Relaxed structures from a DFT study of these cases:
- (cyclopentadienyl)tris(dimethylamido)hafnium adsorbed on a full inhibitor layer of acetylacetone (enol) (bound by Hacac → C5H7O2* + ½ H2; 2.7 per nm²) on bare Cu(111)
- the reaction HfCp(NMe2)3 → C11H22HfN3* + H* (by C-H scission; HfCp(NMe2)3 = (cyclopentadienyl)tris(dimethylamido)hafnium) at a full inhibitor layer of acetylacetone (enol) (bound by Hacac → C5H7O2* + ½ H2; 2.7 per nm²) on bare Cu(111)
- the reaction [C5H7O2]* + HfCp(NMe2)3 → NMe2* + [C5H7O2]Hf(C5H5)(NMe2)2* (HfCp(NMe2)3 = (cyclopentadienyl)tris(dimethylamido)hafnium) at a full inhibitor layer of acetylacetone (enol) (bound by Hacac → C5H7O2* + ½ H2; 2.7 per nm²) on bare Cu(111)
- the reaction HfCp(NMe2)3 → Hf(C5H5)(NMe2)2* + NMe2* (HfCp(NMe2)3 = (cyclopentadienyl)tris(dimethylamido)hafnium) at a full inhibitor layer of acetylacetone (enol) (bound by Hacac → C5H7O2* + ½ H2; 2.7 per nm²) on bare Cu(111)
- (cyclopentadienyl)tris(dimethylamido)hafnium adsorbed on a full inhibitor layer of acetylacetone (enol) (bound by Hacac → C5H7O2* + ½ H2; 2.7 per nm²), less one molecule per cell, on bare Cu(111)
- the reaction [C5H7O2]* + HfCp(NMe2)3 → NMe2* + [C5H7O2]Hf(C5H5)(NMe2)2* (HfCp(NMe2)3 = (cyclopentadienyl)tris(dimethylamido)hafnium) at a full inhibitor layer of acetylacetone (enol) (bound by Hacac → C5H7O2* + ½ H2; 2.7 per nm²), less one molecule per cell, on bare Cu(111)
- the reaction HfCp(NMe2)3 → Hf(C5H5)(NMe2)2* + NMe2* (HfCp(NMe2)3 = (cyclopentadienyl)tris(dimethylamido)hafnium) at a full inhibitor layer of acetylacetone (enol) (bound by Hacac → C5H7O2* + ½ H2; 2.7 per nm²), less one molecule per cell, on bare Cu(111)

They can include metastable forms and reference structures, such as a clean host or a free molecule. Learned potentials proposed many of the starting structures, and made any amorphous part.

A slab (C26Cu108H44HfN3O6), relaxed in r2SCAN+rVV10 with the first 54 atoms held:
188
Lattice="13.0813 0 0 -6.5407 11.3288 0 0 0 27.5" pbc="T T F"
Cu 2.907 0 6
Cu 7.267 0 6
Cu 11.628 0 6
Cu 0.727 1.259 6
Cu 5.087 1.259 6
Cu 9.448 1.259 6
Cu -1.454 2.518 6
Cu 2.907 2.518 6
Cu 7.267 2.518 6
Cu 0.727 3.776 6
Cu 5.087 3.776 6
Cu 9.448 3.776 6
Cu -1.454 5.035 6
Cu 2.907 5.035 6
Cu 7.267 5.035 6
Cu -3.634 6.294 6
Cu 0.727 6.294 6
Cu 5.087 6.294 6
Cu -1.454 7.553 6
Cu 2.907 7.553 6
Cu 7.267 7.553 6
Cu -3.634 8.811 6
Cu 0.727 8.811 6
Cu 5.087 8.811 6
Cu -5.814 10.07 6
Cu -1.453 10.07 6
Cu 2.907 10.07 6
Cu 1.454 0 8.055
Cu 5.814 0 8.055
Cu 10.174 0 8.055
Cu -0.727 1.259 8.055
Cu 3.634 1.259 8.055
Cu 7.994 1.259 8.055
Cu 1.454 2.518 8.055
Cu 5.814 2.518 8.055
Cu 10.174 2.518 8.055
Cu -0.727 3.776 8.055
Cu 3.634 3.776 8.055
Cu 7.994 3.776 8.055
Cu -2.907 5.035 8.055
Cu 1.454 5.035 8.055
Cu 5.814 5.035 8.055
Cu -0.727 6.294 8.055
Cu 3.634 6.294 8.055
Cu 7.994 6.294 8.055
Cu -2.907 7.553 8.055
Cu 1.454 7.553 8.055
Cu 5.814 7.553 8.055
Cu -5.087 8.811 8.055
Cu -0.727 8.811 8.055
Cu 3.634 8.811 8.055
Cu -2.907 10.07 8.055
Cu 1.454 10.07 8.055
Cu 5.814 10.07 8.055
Cu 2.176 1.254 10.065
Cu 6.544 1.253 10.107
Cu 10.892 1.26 10.128
Cu -0.023 2.513 10.124
Cu 4.357 2.502 10.074
Cu 8.714 2.501 10.129
Cu 10.891 3.748 10.12
Cu 2.157 3.76 10.116
Cu 6.542 3.762 10.097
Cu 0.011 5.011 10.099
Cu 4.358 5.021 10.076
Cu 8.713 5.027 10.111
Cu -2.204 6.282 10.085
Cu 2.187 6.281 10.089
Cu 6.546 6.294 10.132
Cu 0.002 7.536 10.08
Cu 4.35 7.539 10.079
Cu -2.206 8.809 10.136
Cu 2.168 8.798 10.082
Cu 6.533 8.784 10.096
Cu -4.363 10.037 10.101
Cu -0.029 10.049 10.117
Cu 4.344 10.053 10.074
Cu -2.178 11.302 10.097
Cu 2.183 11.328 10.114
Cu 6.527 11.319 10.06
Cu 8.716 7.541 10.183
Cu 2.885 0.025 12.07
Cu 0.742 1.195 12.068
Cu 5.066 1.248 12.113
Cu 2.917 2.489 12.118
Cu 5.036 3.757 12.101
Cu 9.494 3.774 12.113
Cu -1.415 5.035 12.061
Cu 2.912 5.016 12.127
Cu 7.195 5.063 12.126
Cu 0.755 6.282 12.114
Cu 5.041 6.278 12.123
Cu -1.406 7.523 12.067
Cu 2.903 7.532 12.127
Cu 0.742 8.787 12.131
Cu 5.038 8.786 12.117
Cu 2.895 10.014 12.127
Cu 7.23 10.079 12.071
Cu 5.096 11.249 12.079
Cu 0.716 11.286 12.134
Cu 9.423 1.162 12.2
Cu 7.204 2.439 12.157
Cu 11.638 2.472 12.212
Cu 0.777 3.749 12.215
Cu -3.609 6.267 12.183
Cu 7.189 7.546 12.227
Cu -3.637 8.809 12.226
Cu -1.429 10.075 12.228
O 7.993 3.727 13.583
O 10.344 1.85 13.917
O -0.236 3.083 13.926
O 8.084 8.295 13.943
O -2.559 9.597 13.936
O -3.214 5.831 14.108
H 1.013 6.171 14.211
H 3.893 4.82 14.737
H 0.895 8.614 14.724
H 4.422 0.8 14.774
H 2.008 1.798 14.787
H -0.648 5.993 14.829
H 5.727 9.341 14.806
C -0.024 2.327 14.937
C 7.827 3.799 14.872
C 7.82 9.063 14.928
C -3.063 10.242 14.924
H 3.237 10.734 14.888
C 10.802 1.259 14.958
H 5.842 3.088 15.019
H 7.057 1.831 15.061
C 0.407 6.015 15.137
H 3.475 6.481 15.162
C 9.427 5.687 15.279
H -0.751 8.348 15.294
C 6.83 2.837 15.426
C -4.344 10 15.435
C 12.08 1.483 15.483
C 1.359 2.319 15.506
H 0.671 5.018 15.498
C 6.454 8.944 15.53
C -2.209 11.321 15.516
C 9.916 0.234 15.597
H 1.751 3.334 15.608
C 3.904 5.556 15.565
C 0.299 8.337 15.615
C 8.474 4.715 15.68
H 6.209 7.888 15.668
H -1.199 10.94 15.681
H 8.926 0.66 15.776
H 4.968 5.75 15.794
H -3.252 7.641 15.998
N 0.684 7.041 16.118
C -3.104 6.612 16.33
H -4.662 10.597 16.279
H 3.922 0.399 16.44
H 12.358 0.912 16.359
H -2.025 6.468 16.429
H 0.441 9.113 16.369
H 1.413 1.808 16.467
H 6.786 2.85 16.514
H 6.355 9.487 16.469
H 3.788 11.183 16.53
H 3.901 3.107 16.585
H 8.226 4.684 16.733
N 3.166 5.085 16.712
H 2.749 9.198 17.034
H -0.824 4.646 17.106
C 3.793 3.931 17.31
H -3.569 6.468 17.304
H 4.808 4.159 17.681
Hf 1.764 6.255 17.656
H 4.628 7.519 17.938
C 2.682 8.598 17.928
H -0.538 3.179 18.044
H 3.199 3.558 18.148
C -0.598 4.276 18.107
C 3.67 7.708 18.399
N 0.633 4.843 18.622
H 0.638 9.061 18.699
H -1.458 4.515 18.753
C 1.565 8.516 18.799
C 3.162 7.068 19.557
C 1.866 7.578 19.81
H 1.026 3.194 19.882
C 0.924 4.29 19.927
H 3.683 6.325 20.146
H 1.858 4.687 20.33
H 1.212 7.283 20.616
H 0.125 4.507 20.654

A slab (C15Cu108H21O6), relaxed in r2SCAN+rVV10 with the first 54 atoms held:
150
Lattice="13.0813 0 0 -6.5407 11.3288 0 0 0 25" pbc="T T F"
Cu 2.907 0 6
Cu 7.267 0 6
Cu 11.628 0 6
Cu 0.727 1.259 6
Cu 5.087 1.259 6
Cu 9.448 1.259 6
Cu -1.454 2.518 6
Cu 2.907 2.518 6
Cu 7.267 2.518 6
Cu 0.727 3.776 6
Cu 5.087 3.776 6
Cu 9.448 3.776 6
Cu -1.454 5.035 6
Cu 2.907 5.035 6
Cu 7.267 5.035 6
Cu -3.634 6.294 6
Cu 0.727 6.294 6
Cu 5.087 6.294 6
Cu -1.454 7.553 6
Cu 2.907 7.553 6
Cu 7.267 7.553 6
Cu -3.634 8.811 6
Cu 0.727 8.811 6
Cu 5.087 8.811 6
Cu -5.814 10.07 6
Cu -1.453 10.07 6
Cu 2.907 10.07 6
Cu 1.454 0 8.056
Cu 5.814 0 8.056
Cu 10.174 0 8.056
Cu -0.727 1.259 8.056
Cu 3.634 1.259 8.056
Cu 7.994 1.259 8.056
Cu 1.454 2.518 8.056
Cu 5.814 2.518 8.056
Cu 10.174 2.518 8.056
Cu -0.727 3.776 8.056
Cu 3.634 3.776 8.056
Cu 7.994 3.776 8.056
Cu -2.907 5.035 8.056
Cu 1.454 5.035 8.056
Cu 5.814 5.035 8.056
Cu -0.727 6.294 8.056
Cu 3.634 6.294 8.056
Cu 7.994 6.294 8.056
Cu -2.907 7.553 8.056
Cu 1.454 7.553 8.056
Cu 5.814 7.553 8.056
Cu -5.087 8.811 8.056
Cu -0.727 8.811 8.056
Cu 3.634 8.811 8.056
Cu -2.907 10.07 8.056
Cu 1.454 10.07 8.056
Cu 5.814 10.07 8.056
Cu 8.727 0.001 10.112
Cu 2.169 1.244 10.122
Cu 6.543 1.254 10.106
Cu 10.893 1.251 10.127
Cu -0.005 2.506 10.088
Cu 4.356 2.502 10.073
Cu 8.72 2.494 10.141
Cu 2.176 3.769 10.083
Cu 6.541 3.76 10.095
Cu 10.888 3.762 10.119
Cu -0.004 5.032 10.078
Cu 4.347 5.022 10.084
Cu 8.709 5.023 10.118
Cu -2.209 6.282 10.106
Cu 2.177 6.284 10.093
Cu 6.524 6.273 10.091
Cu -0.003 7.537 10.079
Cu 4.348 7.541 10.079
Cu 8.721 7.53 10.136
Cu -2.191 8.809 10.105
Cu 2.171 8.799 10.08
Cu 6.536 8.814 10.098
Cu -4.377 10.062 10.117
Cu -0.019 10.053 10.109
Cu 4.359 10.069 10.107
Cu -2.191 11.303 10.101
Cu 6.537 11.318 10.132
Cu 2.9 0.051 12.142
Cu 0.777 1.29 12.141
Cu 5.074 1.263 12.106
Cu 2.912 2.537 12.129
Cu -1.442 2.571 12.132
Cu 0.757 3.812 12.108
Cu 5.027 3.771 12.102
Cu 9.509 3.765 12.136
Cu -1.404 5.036 12.114
Cu 2.897 5.034 12.144
Cu 7.184 5.067 12.122
Cu 0.738 6.288 12.137
Cu 5.04 6.278 12.131
Cu -1.407 7.526 12.085
Cu 2.889 7.525 12.139
Cu 7.217 7.512 12.101
Cu -3.651 8.745 12.12
Cu 0.735 8.782 12.135
Cu 5.041 8.753 12.12
Cu 2.88 10.002 12.12
Cu 5.04 11.229 12.141
Cu 0.71 11.292 12.12
Cu 9.445 1.201 12.213
Cu 7.2 2.46 12.152
Cu 9.438 6.274 12.221
Cu 7.254 10.008 12.167
Cu -1.407 10.055 12.183
O 12.38 1.208 13.588
O 7.979 3.769 13.581
O -2.933 9.961 13.664
O 7.332 9.906 14.144
O 9.53 1.12 14.213
O -3.264 5.971 14.175
C -0.618 1.239 14.888
H 5.724 3.359 14.906
C 7.776 3.861 14.867
C -2.905 9.684 14.934
H 1.467 0.847 15
H -0.908 8.971 15.029
H 6.804 1.986 15.07
H 1.027 2.543 15.105
C -5.368 9.355 15.209
C 10.017 0.896 15.347
C 9.559 5.571 15.334
C 0.737 1.537 15.433
C 6.654 3.024 15.383
H 6.279 7.827 15.447
H -1.088 10.679 15.367
C -1.544 9.7 15.548
C 11.382 1.018 15.717
C 8.528 4.661 15.7
C -4.028 9.349 15.672
C 6.65 8.68 16.028
H 1.736 11.191 16.012
H -2.013 6.889 16.079
H 5.807 9.359 16.166
C 9.04 0.519 16.434
H 0.773 1.486 16.52
H 6.546 3.084 16.465
C -2.655 6.095 16.451
H -1.558 9.487 16.616
H -3.861 9.021 16.689
H 11.596 0.954 16.777
H 8.539 1.421 16.795
H 8.336 4.564 16.762
H -2.034 5.282 16.838
H 7.01 8.324 16.992
H 9.526 0.032 17.278
H -3.263 6.462 17.281

A slab (C26Cu108H44HfN3O6), relaxed in r2SCAN+rVV10 with the first 54 atoms held:
188
Lattice="13.0813 0 0 -6.5407 11.3288 0 0 0 27.5" pbc="T T F"
Cu 2.907 0 6
Cu 7.267 0 6
Cu 11.628 0 6
Cu 0.727 1.259 6
Cu 5.087 1.259 6
Cu 9.448 1.259 6
Cu -1.454 2.518 6
Cu 2.907 2.518 6
Cu 7.267 2.518 6
Cu 0.727 3.776 6
Cu 5.087 3.776 6
Cu 9.448 3.776 6
Cu -1.454 5.035 6
Cu 2.907 5.035 6
Cu 7.267 5.035 6
Cu -3.634 6.294 6
Cu 0.727 6.294 6
Cu 5.087 6.294 6
Cu -1.454 7.553 6
Cu 2.907 7.553 6
Cu 7.267 7.553 6
Cu -3.634 8.811 6
Cu 0.727 8.811 6
Cu 5.087 8.811 6
Cu -5.814 10.07 6
Cu -1.453 10.07 6
Cu 2.907 10.07 6
Cu 1.454 0 8.055
Cu 5.814 0 8.055
Cu 10.174 0 8.055
Cu -0.727 1.259 8.055
Cu 3.634 1.259 8.055
Cu 7.994 1.259 8.055
Cu 1.454 2.518 8.055
Cu 5.814 2.518 8.055
Cu 10.174 2.518 8.055
Cu -0.727 3.776 8.055
Cu 3.634 3.776 8.055
Cu 7.994 3.776 8.055
Cu -2.907 5.035 8.055
Cu 1.454 5.035 8.055
Cu 5.814 5.035 8.055
Cu -0.727 6.294 8.055
Cu 3.634 6.294 8.055
Cu 7.994 6.294 8.055
Cu -2.907 7.553 8.055
Cu 1.454 7.553 8.055
Cu 5.814 7.553 8.055
Cu -5.087 8.811 8.055
Cu -0.727 8.811 8.055
Cu 3.634 8.811 8.055
Cu -2.907 10.07 8.055
Cu 1.454 10.07 8.055
Cu 5.814 10.07 8.055
Cu 8.728 0.008 10.089
Cu 2.16 1.242 10.108
Cu 6.546 1.263 10.119
Cu 10.889 1.252 10.116
Cu -0.009 2.511 10.097
Cu 4.349 2.499 10.064
Cu 6.544 3.746 10.118
Cu 2.161 3.775 10.08
Cu 10.893 3.768 10.113
Cu 0.011 5.039 10.08
Cu 4.328 5.01 10.072
Cu 8.717 5.018 10.084
Cu -2.19 6.28 10.093
Cu 6.535 6.271 10.063
Cu -4.349 7.541 10.097
Cu 0.003 7.527 10.082
Cu 4.334 7.537 10.093
Cu -2.181 8.807 10.105
Cu 2.185 8.771 10.104
Cu 6.519 8.82 10.123
Cu -0.007 10.048 10.1
Cu -4.379 10.052 10.127
Cu 4.365 10.057 10.099
Cu -2.187 11.305 10.081
Cu 6.545 11.31 10.138
Cu 8.7 2.495 10.17
Cu 2.185 6.314 10.159
Cu 5.089 6.202 12.03
Cu 7.262 7.511 12.039
Cu 2.848 10.056 12.044
Cu 2.892 0.052 12.107
Cu 0.769 1.285 12.144
Cu 5.072 1.268 12.079
Cu 2.904 2.529 12.104
Cu -1.457 2.578 12.117
Cu 5.034 3.748 12.097
Cu 9.469 3.744 12.121
Cu 0.746 3.815 12.134
Cu 2.886 5.018 12.148
Cu 7.226 5.006 12.097
Cu -1.397 5.051 12.113
Cu -3.598 6.286 12.137
Cu -1.411 7.511 12.107
Cu -3.637 8.73 12.134
Cu 5.063 8.727 12.136
Cu 0.727 8.765 12.122
Cu -1.407 10.063 12.134
Cu 5.052 11.245 12.105
Cu 0.709 11.3 12.097
Cu 9.431 1.229 12.22
Cu 0.749 6.281 12.246
Cu 7.215 2.506 12.302
Cu 7.281 10.011 12.255
Cu 2.885 7.501 12.463
O 12.332 1.215 13.586
O -2.937 10.119 13.638
O 8.642 5.099 13.673
N 4.206 8.151 13.842
H 5.057 6.224 14.144
O 9.548 1.146 14.215
O 7.31 9.773 14.333
H 3.169 9.949 14.252
O 6.987 2.759 14.357
H -1.863 5.277 14.392
H 2.376 4.152 14.509
H 0.982 9.411 14.54
C 5.006 7.214 14.624
H -1.47 8.327 14.559
H 8.231 7.531 14.691
C 3.993 9.346 14.652
H 4.888 9.972 14.695
H 1.476 1.047 14.78
H 6.033 7.571 14.759
H -0.812 10.941 14.84
H 4.655 0.989 14.913
C -0.636 1.253 14.883
H -1.947 3.592 14.897
C 8.304 5.438 14.877
C -2.907 10.485 14.883
H 3.995 4.46 15.11
Hf 0.832 6.268 15.05
H -3.265 6.925 15.072
H 0.869 2.641 15.217
C -1.683 4.601 15.24
C 8.759 6.792 15.305
C -0.718 8.192 15.325
C 0.583 8.763 15.31
C -1.734 11.3 15.3
C 10.006 0.99 15.369
C 0.727 1.568 15.38
C 6.932 3.399 15.432
C 2.943 4.389 15.422
C -5.255 9.837 15.481
H 4.556 7.063 15.612
C 11.374 1.08 15.736
N -0.31 4.69 15.691
C 7.532 4.656 15.715
H 3.744 9.074 15.688
C -3.923 10.208 15.781
H -2.393 4.869 16.04
N 2.479 5.617 16.04
H 8.095 0.33 16.055
H 2.839 3.529 16.103
H 5.067 2.816 16.297
H 4.912 0.016 16.383
H 0.864 1.346 16.438
H 8.576 6.997 16.359
C 9.016 0.729 16.477
C -0.848 7.427 16.503
C 1.251 8.33 16.47
C 6.126 2.791 16.559
H 6.552 8.528 16.593
H 6.05 10.204 16.615
H 6.4 1.745 16.681
H 7.35 5.061 16.702
H 2.26 8.584 16.748
C 6.924 9.552 16.659
H 11.593 1.046 16.797
H -1.716 6.861 16.802
H -3.708 10.419 16.821
H 8.784 1.672 16.982
C -0.194 4.149 17.03
H -0.635 3.149 17.091
H 9.417 0.043 17.225
H 4.244 5.717 17.185
C 0.376 7.492 17.201
H 0.85 4.087 17.341
C 3.154 5.809 17.3
H 6.264 3.318 17.503
H 7.434 9.683 17.613
H 2.944 6.787 17.73
H -0.731 4.775 17.765
H 2.853 5.043 18.033
H 0.604 6.982 18.125

A slab (C26Cu108H44HfN3O6), relaxed in r2SCAN+rVV10 with the first 54 atoms held:
188
Lattice="13.0813 0 0 -6.5407 11.3288 0 0 0 27.5" pbc="T T F"
Cu 2.907 0 6
Cu 7.267 0 6
Cu 11.628 0 6
Cu 0.727 1.259 6
Cu 5.087 1.259 6
Cu 9.448 1.259 6
Cu -1.454 2.518 6
Cu 2.907 2.518 6
Cu 7.267 2.518 6
Cu 0.727 3.776 6
Cu 5.087 3.776 6
Cu 9.448 3.776 6
Cu -1.454 5.035 6
Cu 2.907 5.035 6
Cu 7.267 5.035 6
Cu -3.634 6.294 6
Cu 0.727 6.294 6
Cu 5.087 6.294 6
Cu -1.454 7.553 6
Cu 2.907 7.553 6
Cu 7.267 7.553 6
Cu -3.634 8.811 6
Cu 0.727 8.811 6
Cu 5.087 8.811 6
Cu -5.814 10.07 6
Cu -1.453 10.07 6
Cu 2.907 10.07 6
Cu 1.454 0 8.055
Cu 5.814 0 8.055
Cu 10.174 0 8.055
Cu -0.727 1.259 8.055
Cu 3.634 1.259 8.055
Cu 7.994 1.259 8.055
Cu 1.454 2.518 8.055
Cu 5.814 2.518 8.055
Cu 10.174 2.518 8.055
Cu -0.727 3.776 8.055
Cu 3.634 3.776 8.055
Cu 7.994 3.776 8.055
Cu -2.907 5.035 8.055
Cu 1.454 5.035 8.055
Cu 5.814 5.035 8.055
Cu -0.727 6.294 8.055
Cu 3.634 6.294 8.055
Cu 7.994 6.294 8.055
Cu -2.907 7.553 8.055
Cu 1.454 7.553 8.055
Cu 5.814 7.553 8.055
Cu -5.087 8.811 8.055
Cu -0.727 8.811 8.055
Cu 3.634 8.811 8.055
Cu -2.907 10.07 8.055
Cu 1.454 10.07 8.055
Cu 5.814 10.07 8.055
Cu 8.726 0.009 10.089
Cu 2.159 1.243 10.109
Cu 6.545 1.265 10.119
Cu 10.889 1.253 10.116
Cu -0.009 2.512 10.098
Cu 4.348 2.5 10.064
Cu 6.543 3.747 10.118
Cu 2.16 3.776 10.079
Cu 10.894 3.769 10.115
Cu 0.01 5.039 10.081
Cu 4.328 5.011 10.072
Cu 8.717 5.019 10.083
Cu -2.189 6.28 10.095
Cu 6.535 6.272 10.063
Cu -4.348 7.541 10.096
Cu 0.003 7.527 10.084
Cu 4.334 7.538 10.094
Cu -2.181 8.806 10.106
Cu 2.185 8.773 10.105
Cu 6.52 8.822 10.122
Cu -0.007 10.049 10.099
Cu -4.379 10.053 10.128
Cu 4.365 10.058 10.099
Cu -2.188 11.306 10.082
Cu 6.545 11.311 10.14
Cu 8.699 2.497 10.17
Cu 2.182 6.314 10.161
Cu 5.091 6.202 12.03
Cu 7.263 7.513 12.037
Cu 2.846 10.06 12.045
Cu 2.89 0.054 12.11
Cu 0.766 1.287 12.146
Cu 5.071 1.268 12.079
Cu 2.903 2.529 12.105
Cu -1.458 2.58 12.12
Cu 5.034 3.747 12.097
Cu 9.47 3.746 12.12
Cu 0.744 3.816 12.137
Cu 2.886 5.016 12.145
Cu 7.228 5.006 12.098
Cu -1.396 5.053 12.121
Cu -3.597 6.286 12.138
Cu -1.411 7.511 12.113
Cu -3.638 8.729 12.135
Cu 5.069 8.731 12.137
Cu 0.724 8.767 12.121
Cu -1.411 10.063 12.133
Cu 5.051 11.247 12.105
Cu 0.706 11.3 12.097
Cu 9.43 1.232 12.218
Cu 7.213 2.507 12.304
Cu 0.746 6.28 12.254
Cu 7.279 10.013 12.26
Cu 2.888 7.503 12.426
O 12.319 1.212 13.591
O -2.953 10.117 13.641
O 8.629 5.104 13.678
N 4.192 8.148 13.828
H 5.063 6.227 14.123
O 9.528 1.14 14.213
H 3.142 9.942 14.231
O 7.284 9.777 14.337
O 6.981 2.757 14.357
H -1.911 5.274 14.413
H 2.325 4.158 14.512
H 0.945 9.393 14.546
C 4.974 7.206 14.621
H -1.51 8.315 14.554
C 3.953 9.331 14.647
H 8.195 7.541 14.671
H 4.847 9.956 14.727
H 1.459 1.06 14.792
H 5.989 7.576 14.806
H 4.641 0.985 14.91
C -0.656 1.251 14.887
H -1.998 3.59 14.912
C 8.269 5.45 14.874
C -2.928 10.485 14.885
H -0.831 10.933 14.855
H 3.947 4.477 15.099
Hf 0.781 6.253 15.062
H -3.307 6.942 15.085
H 0.838 2.646 15.239
C -1.734 4.597 15.261
C 8.714 6.808 15.3
C -0.762 8.181 15.325
C 0.541 8.748 15.316
C -1.755 11.299 15.305
C 9.984 0.989 15.368
C 0.704 1.571 15.392
C 6.906 3.405 15.427
C 2.899 4.392 15.423
C -5.278 9.843 15.484
H 4.484 7.025 15.585
C 11.351 1.076 15.737
N -0.362 4.682 15.714
C 7.489 4.67 15.706
H 3.669 9.044 15.67
C -3.946 10.213 15.782
H 8.081 0.309 16.058
H 2.811 3.523 16.096
H -2.445 4.863 16.059
N 2.428 5.609 16.056
H 5.035 2.838 16.288
H 8.511 7.02 16.349
H 4.883 0.022 16.389
H 0.838 1.342 16.449
C 8.99 0.74 16.476
C 6.094 2.797 16.55
C -0.901 7.422 16.506
C 1.2 8.317 16.482
H 6.519 8.544 16.598
H 6.032 10.225 16.622
H 6.354 1.747 16.662
H 7.289 5.082 16.687
C 6.9 9.565 16.664
H 11.567 1.043 16.799
H -1.773 6.859 16.802
H 2.208 8.568 16.766
H -3.732 10.427 16.822
H 8.732 1.695 16.944
H -0.684 3.14 17.113
C -0.245 4.141 17.053
H 4.197 5.736 17.193
C 0.319 7.485 17.211
H 9.398 0.089 17.25
C 3.106 5.799 17.315
H 0.798 4.082 17.364
H 6.238 3.316 17.497
H 7.414 9.692 17.616
H -0.785 4.765 17.787
H 2.871 6.764 17.76
H 2.828 5.013 18.037
H 0.54 6.977 18.137

A slab (C26Cu108H44HfN3O6), relaxed in r2SCAN+rVV10 with the first 54 atoms held:
188
Lattice="13.0813 0 0 -6.5407 11.3288 0 0 0 27.5" pbc="T T F"
Cu 2.907 0 6
Cu 7.267 0 6
Cu 11.628 0 6
Cu 0.727 1.259 6
Cu 5.087 1.259 6
Cu 9.448 1.259 6
Cu -1.454 2.518 6
Cu 2.907 2.518 6
Cu 7.267 2.518 6
Cu 0.727 3.776 6
Cu 5.087 3.776 6
Cu 9.448 3.776 6
Cu -1.454 5.035 6
Cu 2.907 5.035 6
Cu 7.267 5.035 6
Cu -3.634 6.294 6
Cu 0.727 6.294 6
Cu 5.087 6.294 6
Cu -1.454 7.553 6
Cu 2.907 7.553 6
Cu 7.267 7.553 6
Cu -3.634 8.811 6
Cu 0.727 8.811 6
Cu 5.087 8.811 6
Cu -5.814 10.07 6
Cu -1.453 10.07 6
Cu 2.907 10.07 6
Cu 1.454 0 8.055
Cu 5.814 0 8.055
Cu 10.174 0 8.055
Cu -0.727 1.259 8.055
Cu 3.634 1.259 8.055
Cu 7.994 1.259 8.055
Cu 1.454 2.518 8.055
Cu 5.814 2.518 8.055
Cu 10.174 2.518 8.055
Cu -0.727 3.776 8.055
Cu 3.634 3.776 8.055
Cu 7.994 3.776 8.055
Cu -2.907 5.035 8.055
Cu 1.454 5.035 8.055
Cu 5.814 5.035 8.055
Cu -0.727 6.294 8.055
Cu 3.634 6.294 8.055
Cu 7.994 6.294 8.055
Cu -2.907 7.553 8.055
Cu 1.454 7.553 8.055
Cu 5.814 7.553 8.055
Cu -5.087 8.811 8.055
Cu -0.727 8.811 8.055
Cu 3.634 8.811 8.055
Cu -2.907 10.07 8.055
Cu 1.454 10.07 8.055
Cu 5.814 10.07 8.055
Cu 2.177 1.227 10.149
Cu 10.896 1.234 10.115
Cu 6.529 1.256 10.067
Cu -0.008 2.494 10.104
Cu 4.344 2.521 10.075
Cu 8.721 2.494 10.108
Cu 2.169 3.758 10.077
Cu 6.524 3.774 10.082
Cu 10.891 3.752 10.107
Cu -0.015 5.016 10.079
Cu 8.704 5.023 10.086
Cu 4.358 5.057 10.133
Cu -2.189 6.275 10.071
Cu 2.167 6.271 10.072
Cu 6.508 6.284 10.117
Cu 0.001 7.545 10.106
Cu 4.355 7.539 10.119
Cu 8.716 7.539 10.065
Cu -2.167 8.817 10.107
Cu 2.154 8.818 10.123
Cu 6.517 8.796 10.097
Cu -4.351 10.069 10.095
Cu -0.02 10.051 10.128
Cu -2.184 11.309 10.136
Cu 2.188 11.316 10.093
Cu 6.53 11.324 10.102
Cu 4.364 10.033 10.154
Cu 7.232 0.045 12.051
Cu 5.086 1.318 12.082
Cu 2.908 2.531 12.132
Cu 7.245 2.538 12.102
Cu 11.595 2.566 12.138
Cu 0.728 3.782 12.115
Cu 5.069 3.784 12.131
Cu 9.418 3.783 12.142
Cu -1.467 5.023 12.128
Cu 2.874 5.008 12.119
Cu 7.257 5.012 12.122
Cu 0.693 6.244 12.12
Cu 9.446 6.26 12.118
Cu -1.488 7.489 12.086
Cu 2.818 7.507 12.06
Cu 7.332 7.517 12.072
Cu -3.637 8.756 12.076
Cu -5.788 10.031 12.077
Cu 5.094 11.232 12.13
Cu 0.769 1.263 12.174
Cu 9.412 1.291 12.154
Cu 0.693 8.771 12.215
Cu 5.103 8.756 12.249
Cu 2.862 10.03 12.155
Cu -1.457 10.073 12.227
Cu -3.65 11.323 12.241
Cu 5.053 6.255 12.31
O 12.223 1.188 13.642
N 5.095 7.552 13.842
O 9.65 0.03 13.874
O -0.109 9.354 14.016
O -2.575 10.679 13.972
H 2.982 7.655 14.139
H 7.21 7.488 14.173
H 5.886 2.064 14.54
C 6.261 7.51 14.73
C 3.925 7.658 14.709
H 7.472 1.333 14.805
H 2.944 4.646 14.836
H 0.312 6.807 14.82
H -4.948 10.064 14.772
C 12.117 1.272 14.932
H -2.049 4.198 14.906
C -2.839 9.888 14.947
H 9.165 2.897 14.98
C -0.646 8.695 14.973
C 9.929 0.08 15.119
H -2.23 5.96 15.051
H 3.85 2.169 15.247
H 0.193 3.018 15.22
H 1.096 1.53 15.329
C 6.708 1.961 15.259
H 3.956 8.595 15.284
C 8.533 3.654 15.43
H 6.253 6.62 15.369
H 3.887 6.829 15.43
H 6.284 8.402 15.375
C -2.425 5.003 15.541
C -1.941 8.935 15.45
H 1.607 10.303 15.525
C 11.062 0.723 15.649
C 0.146 1.994 15.607
C 7.223 3.314 15.622
C 0.174 7.593 15.578
C -4.197 10.014 15.569
C 2.89 4.104 15.773
C 9.172 4.896 15.828
H 1.171 7.969 15.825
C 3.379 2.796 15.991
H 6.301 1.464 16.148
O 6.335 4.13 16.141
C 2.417 10.777 16.077
H -4.254 10.959 16.119
H -4.426 9.188 16.241
H -2.297 8.311 16.26
O 8.606 5.824 16.403
H -1.881 4.998 16.491
H -0.293 7.159 16.46
H 8.544 0.215 16.739
H 11.12 0.79 16.729
H 0.048 2.02 16.691
H 2.919 10.046 16.715
C 2.324 4.565 16.983
H 1.852 5.523 17.13
C 3.124 2.451 17.339
Hf 4.802 4.295 17.4
H 3.398 1.521 17.815
H 6.377 7.643 17.802
H 4.112 8.243 17.755
N 4.784 6.262 17.947
C 2.47 3.547 17.956
H 6.894 5.988 17.955
H 2.829 7.047 17.987
C 6.133 6.693 18.3
C 3.847 7.307 18.272
H 7.514 3.98 18.388
N 5.602 3.257 18.968
H 2.148 3.604 18.986
H 7.524 2.41 19.193
C 7.038 3.398 19.179
H 3.848 7.532 19.35
H 6.245 6.838 19.384
H 3.962 2.331 19.912
H 5.476 1.413 19.994
C 5.042 2.425 20.01
H 7.262 3.886 20.138
H 5.248 2.843 21.007
